Relaxed structures from a DFT study of B on In's site at the antiphase boundary on (110) in InP (F-43m)

They can include metastable forms and reference structures, such as a clean host or a free molecule. Learned potentials proposed many of the starting structures, and made any amorphous part.

A guest at one site (BIn95P96), relaxed in r2SCAN:
192
Lattice="0 11.8138 0 -12.5304 0 0 0 0 33.4291" pbc="T T T"
P -12.529 4.778 1.027
P -8.368 4.787 1.042
P -4.16 4.787 1.042
P -8.343 10.651 1.014
P -4.184 10.651 1.015
In -10.444 3.294 1.093
In -6.264 3.321 1.104
In -2.084 3.294 1.093
In -10.445 9.193 1.119
In -6.264 9.158 1.111
In -2.082 9.193 1.12
P -12.529 10.678 1.127
In -8.344 0.339 3.073
In -4.184 0.339 3.074
In -12.529 6.254 3.113
In -12.529 0.336 3.242
P -10.439 1.798 3.172
P -6.264 1.82 3.18
P -2.089 1.798 3.172
In -8.402 6.235 3.156
In -4.125 6.235 3.157
P -6.264 7.662 3.211
P -10.474 7.775 3.26
P -2.053 7.775 3.26
P -8.34 10.67 5.14
P -4.188 10.67 5.14
P -8.41 4.691 5.198
P -4.118 4.691 5.198
P -12.529 4.752 5.17
In -10.514 3.189 5.323
In -2.013 3.189 5.322
In -6.264 3.292 5.292
In -6.264 9.186 5.274
In -10.489 9.314 5.355
In -2.038 9.314 5.355
P -12.529 10.953 5.569
In -8.433 0.148 7.326
In -4.094 0.148 7.326
B -12.529 0.301 7.258
P -10.789 1.438 7.324
P -1.738 1.438 7.324
P -6.264 1.676 7.347
In -8.381 6.091 7.332
In -4.147 6.091 7.332
In 0.001 6.105 7.335
P -6.264 7.6 7.352
P -10.45 7.66 7.353
P -2.079 7.66 7.353
In 0.001 10.486 9.04
P -10.534 2.567 9.251
P -1.994 2.567 9.251
P -6.264 2.687 9.317
In -8.413 4.153 9.288
In -4.115 4.153 9.288
In 0.001 4.217 9.341
P -6.264 8.596 9.333
P -10.53 8.727 9.292
P -1.998 8.727 9.292
In -8.357 10.134 9.376
In -4.171 10.134 9.376
In -10.46 1.12 11.421
In -6.265 1.132 11.421
In -2.069 1.12 11.421
In -6.265 6.967 11.378
In -10.474 7.088 11.362
In -2.056 7.088 11.362
P 0 11.457 11.434
P -8.407 5.548 11.456
P -4.123 5.548 11.456
P 0 5.571 11.507
P -8.354 11.482 11.539
P -4.176 11.482 11.539
P -10.445 2.628 13.502
P -2.085 2.628 13.502
P -6.265 2.653 13.495
P -10.439 8.523 13.496
P -6.265 8.489 13.476
P -2.091 8.523 13.496
In 0 9.993 13.534
In -8.368 4.12 13.574
In -4.162 4.12 13.574
In 0 4.11 13.595
In -8.343 9.988 13.598
In -4.187 9.988 13.598
In -10.442 1.141 15.593
In -2.089 1.141 15.593
In -6.266 1.163 15.591
In -10.444 7.056 15.602
In -6.265 7.051 15.601
In -2.087 7.056 15.602
P 0 11.474 15.631
P -8.357 5.578 15.672
P -4.174 5.578 15.672
P 0 5.579 15.682
P -8.346 11.483 15.672
P -4.185 11.483 15.671
P -10.443 2.617 17.692
P -6.266 2.626 17.696
P -2.088 2.617 17.692
P -10.441 8.536 17.694
P -6.266 8.53 17.695
P -2.09 8.536 17.694
In 0 10.014 17.747
In -8.357 4.1 17.767
In -4.174 4.1 17.767
In 0 4.097 17.773
In -8.351 10.013 17.772
In -4.18 10.013 17.772
In -10.443 1.144 19.778
In -6.266 1.148 19.779
In -2.088 1.144 19.778
In -6.266 7.05 19.776
In -10.444 7.056 19.777
In -2.088 7.056 19.777
P -8.357 5.575 19.87
P -4.175 5.575 19.87
P -0.001 5.575 19.873
P -8.353 11.483 19.876
P -4.178 11.483 19.876
P -0.001 11.479 19.861
P -10.444 2.613 21.861
P -6.266 2.617 21.861
P -2.088 2.613 21.861
P -10.443 8.522 21.861
P -6.266 8.519 21.86
P -2.088 8.522 21.861
In -8.356 4.085 21.973
In -4.175 4.085 21.973
In 0 4.085 21.975
In -8.353 9.99 21.975
In -4.178 9.99 21.975
In 0 9.993 21.97
In -10.442 1.292 24.048
In -6.265 1.294 24.047
In -2.088 1.292 24.048
In -10.443 7.201 24.048
In -6.265 7.198 24.047
In -2.088 7.201 24.048
P -8.355 5.659 24.069
P -4.176 5.659 24.069
P 0 5.66 24.07
P -8.353 11.566 24.069
P -4.177 11.566 24.069
P 0 11.565 24.074
In -10.443 3.144 26.086
In -6.265 3.147 26.086
In -2.087 3.144 26.086
P -8.355 4.685 26.066
P -4.175 4.685 26.066
P 0 4.686 26.066
In -6.265 9.049 26.086
In -10.442 9.05 26.089
In -2.088 9.05 26.089
P -8.353 10.591 26.064
P -4.177 10.591 26.064
P 0 10.59 26.072
In 0.001 0.348 28.179
In -8.351 0.353 28.156
In -4.178 0.353 28.156
In -8.356 6.26 28.162
In -4.173 6.26 28.162
In 0.001 6.261 28.16
P -10.442 1.819 28.271
P -6.265 1.825 28.272
P -2.087 1.819 28.271
P -10.443 7.733 28.28
P -6.265 7.726 28.272
P -2.086 7.733 28.28
P -8.358 4.766 30.263
P -4.171 4.766 30.263
P 0.001 4.765 30.259
P -8.35 10.677 30.257
P -4.178 10.677 30.257
P 0.001 10.684 30.299
In -10.444 3.283 30.355
In -6.264 3.295 30.354
In -2.085 3.283 30.355
In -10.443 9.204 30.363
In -6.264 9.197 30.353
In -2.086 9.204 30.363
In -8.344 0.334 32.361
In -4.184 0.334 32.361
In 0.001 0.328 32.427
P -10.439 1.806 32.44
P -6.264 1.827 32.444
P -2.089 1.806 32.44
In -8.359 6.244 32.363
In -4.169 6.244 32.363
In 0.001 6.245 32.356
P -10.445 7.726 32.446
P -6.264 7.71 32.429
P -2.083 7.726 32.446

A guest at one site (BIn95P96), relaxed in r2SCAN:
192
Lattice="0 11.8138 0 -12.5304 0 0 0 0 33.4291" pbc="T T T"
P -8.354 4.743 1.027
P 0.001 4.743 1.027
P -4.177 4.755 1.012
In -6.261 3.278 1.085
In -2.092 3.278 1.085
In -10.442 9.203 1.116
P -4.177 10.607 1.052
P -12.504 10.719 1.097
P -8.38 10.719 1.097
In -10.442 3.288 1.234
In -6.315 9.174 1.163
In -2.039 9.174 1.163
In -4.177 0.324 3.09
In -4.177 6.208 3.109
In -12.475 0.435 3.178
In -8.409 0.435 3.178
P -6.26 1.81 3.183
P -2.094 1.81 3.183
In -12.447 6.118 3.17
In -8.437 6.118 3.17
P -6.32 7.611 3.224
P -2.034 7.611 3.224
P -10.442 7.698 3.193
P -10.442 2.047 3.556
P -4.177 10.648 5.145
B -10.442 3.299 5.238
P -12.156 4.485 5.172
P -8.729 4.485 5.172
P -4.177 4.705 5.159
P -8.344 10.661 5.152
P -0.009 10.661 5.152
In -6.372 3.289 5.276
In -1.982 3.289 5.276
In -10.442 9.216 5.26
In -6.267 9.184 5.25
In -2.087 9.184 5.25
P -10.442 1.97 6.938
In -4.177 0.181 7.315
In -12.444 0.294 7.252
In -8.44 0.294 7.252
In -12.461 6.021 7.259
In -8.422 6.021 7.259
In -4.177 6.083 7.303
P -10.442 7.633 7.329
P -6.299 7.577 7.287
P -2.054 7.577 7.287
P -6.267 1.719 7.352
P -2.086 1.719 7.352
P -10.442 2.738 9.098
P -6.261 2.709 9.334
P -2.092 2.709 9.334
In -8.345 4.247 9.337
In -0.008 4.247 9.337
P -10.442 8.618 9.313
P -6.317 8.609 9.259
P -2.036 8.609 9.259
In -4.177 10.104 9.31
In -12.49 10.207 9.285
In -8.393 10.207 9.285
In -4.177 4.254 9.351
In -10.442 1.155 11.279
In -6.255 1.122 11.405
In -2.098 1.122 11.405
In -10.442 7.045 11.403
In -6.282 7.06 11.382
In -2.071 7.06 11.382
P -12.526 5.572 11.515
P -8.357 5.572 11.515
P -4.177 5.607 11.516
P -4.176 11.447 11.497
P -12.524 11.491 11.491
P -8.359 11.491 11.491
P -10.442 2.618 13.432
P -6.257 2.628 13.498
P -2.096 2.628 13.498
P -10.442 8.536 13.501
P -6.274 8.54 13.492
P -2.079 8.54 13.492
In -12.528 4.096 13.589
In -8.355 4.096 13.589
In -4.177 4.12 13.59
In -12.522 10.022 13.581
In -8.361 10.022 13.582
In -4.177 10.005 13.595
In -10.442 1.158 15.562
In -6.261 1.157 15.602
In -2.092 1.157 15.602
In -10.442 7.058 15.602
In -6.271 7.062 15.595
In -2.082 7.062 15.595
P -12.528 5.576 15.673
P -8.355 5.576 15.673
P -4.177 5.59 15.679
P -8.353 11.496 15.668
P -4.177 11.487 15.677
P 0 11.496 15.668
P -10.442 2.624 17.678
P -6.263 2.629 17.701
P -2.09 2.629 17.701
P -10.442 8.535 17.698
P -6.269 8.535 17.696
P -2.085 8.535 17.696
In -12.529 4.105 17.773
In -8.355 4.105 17.773
In -4.177 4.111 17.775
In -12.528 10.018 17.768
In -8.355 10.018 17.768
In -4.177 10.01 17.774
In -6.264 1.149 19.784
In -2.089 1.149 19.784
In -10.442 1.152 19.774
In -10.442 7.057 19.784
In -6.268 7.057 19.782
In -2.086 7.057 19.782
P -12.529 5.577 19.879
P -8.355 5.577 19.879
P -4.177 5.582 19.88
P -8.354 11.486 19.876
P -4.177 11.483 19.879
P 0.001 11.487 19.876
P -10.442 2.613 21.868
P -6.264 2.616 21.869
P -2.089 2.616 21.869
P -10.442 8.523 21.869
P -6.267 8.523 21.868
P -2.086 8.523 21.868
In -8.354 4.085 21.982
In -4.177 4.088 21.981
In 0.001 4.085 21.982
In -12.529 9.995 21.981
In -8.355 9.995 21.981
In -4.177 9.99 21.982
In -10.442 1.295 24.062
In -6.264 1.292 24.056
In -2.09 1.292 24.056
P -12.529 5.657 24.081
P -8.355 5.657 24.081
P -4.177 5.663 24.077
In -10.442 7.2 24.057
In -6.268 7.201 24.057
In -2.086 7.201 24.057
P -8.354 11.567 24.081
P -4.177 11.562 24.079
P 0 11.567 24.081
In -10.442 3.137 26.117
In -6.263 3.143 26.095
In -2.091 3.143 26.095
P -8.354 4.68 26.076
P -4.177 4.687 26.073
P 0 4.68 26.076
In -10.442 9.05 26.098
In -6.269 9.049 26.101
In -2.085 9.049 26.101
P -12.529 10.594 26.079
P -8.355 10.594 26.079
P -4.177 10.587 26.075
In -4.177 0.348 28.17
In -12.529 0.355 28.178
In -8.355 0.355 28.178
In -12.528 6.248 28.175
In -8.356 6.248 28.175
In -4.177 6.259 28.17
P -10.442 1.826 28.318
P -6.263 1.822 28.282
P -2.091 1.822 28.282
P -10.442 7.722 28.283
P -6.271 7.723 28.287
P -2.083 7.723 28.287
P -8.354 4.756 30.281
P -4.177 4.777 30.277
P 0 4.756 30.281
P -12.526 10.676 30.279
P -8.358 10.676 30.279
P -4.177 10.659 30.264
In -10.442 3.279 30.426
In -6.258 3.284 30.369
In -2.096 3.284 30.37
In -10.442 9.194 30.362
In -6.273 9.194 30.37
In -2.081 9.194 30.37
In -12.524 0.324 32.392
In -8.36 0.324 32.392
In -4.177 0.289 32.384
P -6.258 1.784 32.438
P -2.096 1.784 32.438
In -12.525 6.24 32.375
In -8.359 6.24 32.375
In -4.177 6.264 32.376
P -10.442 1.809 32.537
P -10.442 7.725 32.45
P -6.281 7.731 32.464
P -2.073 7.73 32.464

A guest at one site (BIn95P96), relaxed in r2SCAN:
192
Lattice="0 11.8138 0 -12.5304 0 0 0 0 33.4291" pbc="T T T"
P -8.41 4.68 1.048
P -4.119 4.68 1.048
P 0.001 4.748 1.009
P -8.348 10.661 1.006
P -4.181 10.661 1.006
In -10.519 3.177 1.144
In -2.011 3.177 1.144
In -6.265 3.273 1.101
In -6.265 9.174 1.101
In -10.504 9.298 1.177
In -2.025 9.298 1.177
P 0.001 10.94 1.406
In -8.449 0.325 3.074
In -4.081 0.325 3.074
B 0.001 0.324 3.103
In -8.371 6.212 3.085
In -4.159 6.212 3.085
In 0 6.238 3.073
P -10.805 1.528 3.159
P -1.725 1.528 3.159
P -6.265 1.759 3.166
P -10.446 7.713 3.185
P -6.265 7.669 3.179
P -2.083 7.713 3.185
P 0.001 10.95 4.784
P -8.415 4.668 5.105
P -4.115 4.668 5.105
P 0 4.756 5.136
P -8.345 10.678 5.146
P -4.184 10.678 5.146
In -10.528 3.182 5.184
In -2.001 3.182 5.184
In -6.265 3.285 5.232
In -6.265 9.192 5.249
In -10.507 9.326 5.179
In -2.022 9.326 5.179
In 0 0.172 7.156
In -8.342 0.191 7.325
In -4.188 0.191 7.325
P -10.444 1.704 7.332
P -6.265 1.738 7.337
P -2.085 1.704 7.332
In -8.411 6.084 7.253
In -4.118 6.084 7.253
In 0 6.117 7.297
P -6.265 7.579 7.298
P -10.469 7.692 7.266
P -2.061 7.692 7.266
In 0 10.149 9.245
P -10.45 2.705 9.31
P -6.265 2.739 9.316
P -2.079 2.705 9.31
In -8.373 4.263 9.326
In -4.157 4.263 9.326
In 0.001 4.256 9.329
P -10.444 8.612 9.289
P -6.265 8.569 9.291
P -2.085 8.612 9.289
In -8.342 10.131 9.334
In -4.188 10.131 9.334
In -10.44 1.126 11.397
In -6.265 1.145 11.401
In -2.089 1.126 11.397
In -10.446 7.042 11.394
In -6.265 7.028 11.405
In -2.083 7.042 11.394
P -8.36 5.571 11.519
P -4.169 5.571 11.519
P 0 5.569 11.52
P -8.346 11.474 11.512
P -4.183 11.474 11.512
P 0 11.47 11.452
P -10.443 2.617 13.501
P -6.265 2.627 13.508
P -2.087 2.617 13.501
P -10.441 8.536 13.494
P -6.265 8.528 13.502
P -2.088 8.536 13.494
In -8.357 4.099 13.6
In -4.172 4.099 13.6
In 0 4.097 13.6
In -8.35 10.011 13.599
In -4.18 10.011 13.599
In 0 10.016 13.559
In -10.443 1.148 15.607
In -2.087 1.148 15.607
In -6.265 1.153 15.611
In -10.444 7.063 15.601
In -6.265 7.056 15.606
In -2.086 7.063 15.601
P -8.356 5.581 15.681
P -4.173 5.581 15.681
P 0 5.58 15.681
P -8.352 11.486 15.685
P -4.177 11.486 15.685
P 0 11.481 15.66
P -10.443 2.625 17.705
P -6.265 2.63 17.707
P -2.086 2.625 17.705
P -10.442 8.534 17.703
P -6.265 8.531 17.706
P -2.088 8.534 17.703
In -8.356 4.106 17.781
In -4.174 4.106 17.781
In 0 4.107 17.781
In -8.352 10.011 17.782
In -4.177 10.011 17.782
In 0 10.013 17.77
In -10.443 1.148 19.79
In -2.087 1.148 19.79
In -6.265 1.151 19.791
In -10.443 7.059 19.791
In -6.265 7.054 19.791
In -2.087 7.059 19.791
P -8.355 5.578 19.886
P -4.174 5.579 19.886
P 0 5.579 19.886
P -8.353 11.485 19.886
P -4.177 11.485 19.886
P 0 11.482 19.882
P -10.443 2.615 21.875
P -6.265 2.62 21.874
P -2.086 2.615 21.875
P -10.442 8.525 21.877
P -6.265 8.522 21.875
P -2.087 8.526 21.877
In -8.355 4.087 21.99
In -4.174 4.087 21.99
In 0.001 4.088 21.988
In -8.352 9.994 21.988
In -4.177 9.994 21.988
In 0.001 9.997 21.995
In -10.442 1.294 24.064
In -6.265 1.298 24.061
In -2.088 1.294 24.064
P -8.356 5.662 24.087
P -4.174 5.662 24.087
P 0 5.663 24.084
In -10.442 7.206 24.066
In -6.265 7.201 24.063
In -2.087 7.206 24.066
P -8.352 11.569 24.082
P -4.178 11.569 24.082
P 0 11.567 24.104
In -10.444 3.141 26.104
In -6.265 3.149 26.101
In -2.086 3.141 26.104
P -8.357 4.686 26.083
P -4.173 4.686 26.083
P 0 4.686 26.079
In -10.442 9.057 26.109
In -6.265 9.054 26.101
In -2.087 9.057 26.109
P -8.351 10.597 26.079
P -4.178 10.597 26.079
P 0 10.596 26.107
In 0.001 0.346 28.234
In -8.345 0.355 28.176
In -4.185 0.355 28.176
In -8.36 6.263 28.178
In -4.169 6.263 28.178
In 0.001 6.265 28.169
P -10.44 1.819 28.292
P -6.265 1.84 28.294
P -2.089 1.819 28.292
P -10.446 7.738 28.297
P -6.265 7.721 28.281
P -2.083 7.738 28.297
P -8.369 4.789 30.292
P -4.161 4.789 30.292
P 0.001 4.78 30.272
P -8.345 10.655 30.262
P -4.185 10.655 30.262
In -10.446 3.297 30.366
In -6.265 3.323 30.373
In -2.084 3.297 30.366
In -10.448 9.199 30.387
In -6.265 9.162 30.379
In -2.082 9.199 30.387
P 0.001 10.686 30.372
In -8.346 0.328 32.348
In -4.184 0.328 32.348
P -10.437 1.796 32.429
P -6.265 1.811 32.427
P -2.092 1.796 32.429
In -8.403 6.236 32.423
In -4.127 6.236 32.423
In 0.001 6.26 32.37
In 0.001 0.339 32.511
P -6.265 7.667 32.464
P -10.472 7.777 32.508
P -2.057 7.777 32.508

A guest at one site (BIn95P96), relaxed in r2SCAN:
192
Lattice="0 11.8138 0 -12.5304 0 0 0 0 33.4291" pbc="T T T"
B -10.441 3.277 1.04
P -12.165 4.478 1.003
P -8.717 4.478 1.003
P -4.176 4.712 1.004
P -4.176 10.622 0.999
P -12.528 10.658 0.999
P -8.355 10.657 0.999
In -6.359 3.274 1.075
In -1.992 3.274 1.076
In -10.441 9.184 1.081
In -6.279 9.159 1.076
In -2.073 9.159 1.076
P -10.441 2.077 2.749
In -12.465 0.444 2.977
In -8.418 0.443 2.977
In -12.448 6.125 3.004
In -8.435 6.124 3.005
In -4.176 0.319 3.054
In -4.176 6.228 3.055
P -6.324 7.63 3.129
P -2.028 7.63 3.129
P -6.261 1.804 3.165
P -2.092 1.804 3.165
P -10.441 7.699 3.165
In -10.442 3.297 5.097
P -8.352 4.754 5.14
P -4.176 4.77 5.142
P -0.001 4.754 5.139
P -4.176 10.63 5.104
P -12.496 10.746 5.06
P -8.387 10.746 5.06
In -10.441 9.235 5.233
In -6.316 9.212 5.183
In -2.036 9.212 5.182
In -6.259 3.299 5.255
In -2.094 3.299 5.255
In -12.525 0.183 7.285
In -8.358 0.183 7.285
In -4.177 0.162 7.289
P -10.442 1.721 7.251
P -6.261 1.714 7.328
P -2.092 1.714 7.328
In -12.525 6.109 7.304
In -8.359 6.109 7.305
In -4.177 6.129 7.301
P -10.442 7.655 7.323
P -6.279 7.659 7.307
P -2.075 7.659 7.307
P -10.442 2.705 9.254
P -6.258 2.707 9.314
P -2.095 2.707 9.314
In -8.352 4.244 9.327
In -0.001 4.244 9.327
In -4.177 4.261 9.334
P -10.442 8.618 9.323
P -6.271 8.616 9.313
P -2.083 8.616 9.313
In -4.177 10.148 9.343
In -12.529 10.158 9.335
In -8.355 10.158 9.335
In -10.442 1.144 11.381
In -6.262 1.138 11.412
In -2.092 1.138 11.412
In -10.442 7.035 11.41
In -6.27 7.037 11.407
In -2.084 7.037 11.407
P -12.529 5.562 11.519
P -8.355 5.562 11.519
P -4.177 5.573 11.527
P -8.354 11.487 11.517
P -4.177 11.478 11.525
P 0.001 11.487 11.517
P -10.442 2.623 13.5
P -6.264 2.627 13.515
P -2.089 2.627 13.515
P -10.442 8.533 13.509
P -6.269 8.533 13.508
P -2.085 8.533 13.508
In -8.355 4.102 13.608
In -4.177 4.105 13.61
In 0.001 4.102 13.607
In -12.528 10.015 13.601
In -8.356 10.015 13.602
In -4.177 10.008 13.607
In -10.442 1.154 15.611
In -6.264 1.152 15.617
In -2.089 1.152 15.617
In -10.442 7.062 15.616
In -6.268 7.062 15.615
In -2.086 7.062 15.615
P -12.529 5.581 15.691
P -8.355 5.581 15.692
P -4.177 5.585 15.693
P -8.354 11.488 15.69
P -4.177 11.485 15.692
P 0 11.488 15.69
P -10.442 2.625 17.717
P -6.264 2.628 17.715
P -2.089 2.628 17.715
P -10.442 8.535 17.715
P -6.267 8.535 17.715
P -2.086 8.535 17.715
In -8.354 4.106 17.791
In -4.177 4.109 17.791
In 0.001 4.106 17.791
In -12.529 10.015 17.79
In -8.355 10.015 17.79
In -4.177 10.011 17.79
In -6.264 1.148 19.798
In -2.089 1.149 19.798
In -10.442 1.151 19.809
In -10.442 7.058 19.801
In -6.267 7.058 19.801
In -2.086 7.058 19.801
P -12.529 5.578 19.897
P -8.354 5.577 19.897
P -4.176 5.582 19.895
P -8.354 11.486 19.896
P -4.176 11.483 19.895
P 0.001 11.486 19.896
P -10.441 2.614 21.902
P -6.263 2.617 21.88
P -2.089 2.617 21.881
P -10.441 8.524 21.887
P -6.267 8.524 21.887
P -2.085 8.524 21.887
In -8.353 4.084 21.998
In -4.176 4.088 21.996
In 0.001 4.084 21.998
In -12.528 9.997 22.001
In -8.354 9.997 22.001
In -4.176 9.991 21.997
In -10.441 1.302 24.101
In -6.261 1.298 24.068
In -2.091 1.298 24.068
P -12.527 5.651 24.098
P -8.355 5.651 24.098
P -4.176 5.664 24.091
In -10.441 7.195 24.071
In -6.269 7.197 24.073
In -2.083 7.197 24.073
P -12.529 11.575 24.098
P -8.353 11.575 24.098
P -4.176 11.565 24.092
In -6.255 3.146 26.11
In -2.097 3.146 26.11
P -8.351 4.68 26.097
P -4.176 4.702 26.094
P 0 4.68 26.097
In -10.441 9.052 26.103
In -6.272 9.05 26.112
In -2.079 9.05 26.111
P -12.526 10.595 26.091
P -8.356 10.595 26.091
P -4.176 10.578 26.081
In -10.441 3.135 26.172
In -12.524 0.346 28.196
In -8.358 0.346 28.196
In -4.176 0.312 28.192
In -12.524 6.265 28.179
In -8.357 6.266 28.179
In -4.175 6.291 28.184
P -6.256 1.797 28.281
P -2.095 1.797 28.282
P -10.441 7.742 28.295
P -6.28 7.748 28.308
P -2.071 7.748 28.308
P -10.441 1.819 28.378
In -6.259 3.283 30.345
In -2.092 3.283 30.345
P -12.529 4.747 30.258
P -8.353 4.747 30.258
P -4.176 4.762 30.251
P -4.176 10.613 30.292
P -12.503 10.726 30.336
P -8.379 10.726 30.336
In -10.441 9.211 30.377
In -6.314 9.183 30.422
In -2.038 9.183 30.421
In -10.441 3.292 30.482
In -4.176 0.312 32.357
In -12.468 0.435 32.433
In -8.414 0.435 32.434
P -6.257 1.804 32.421
P -2.095 1.804 32.422
In -12.45 6.122 32.415
In -8.432 6.121 32.415
In -4.176 6.216 32.365
P -10.441 7.697 32.432
P -6.32 7.621 32.463
P -2.032 7.621 32.463
P -10.441 2.064 32.778
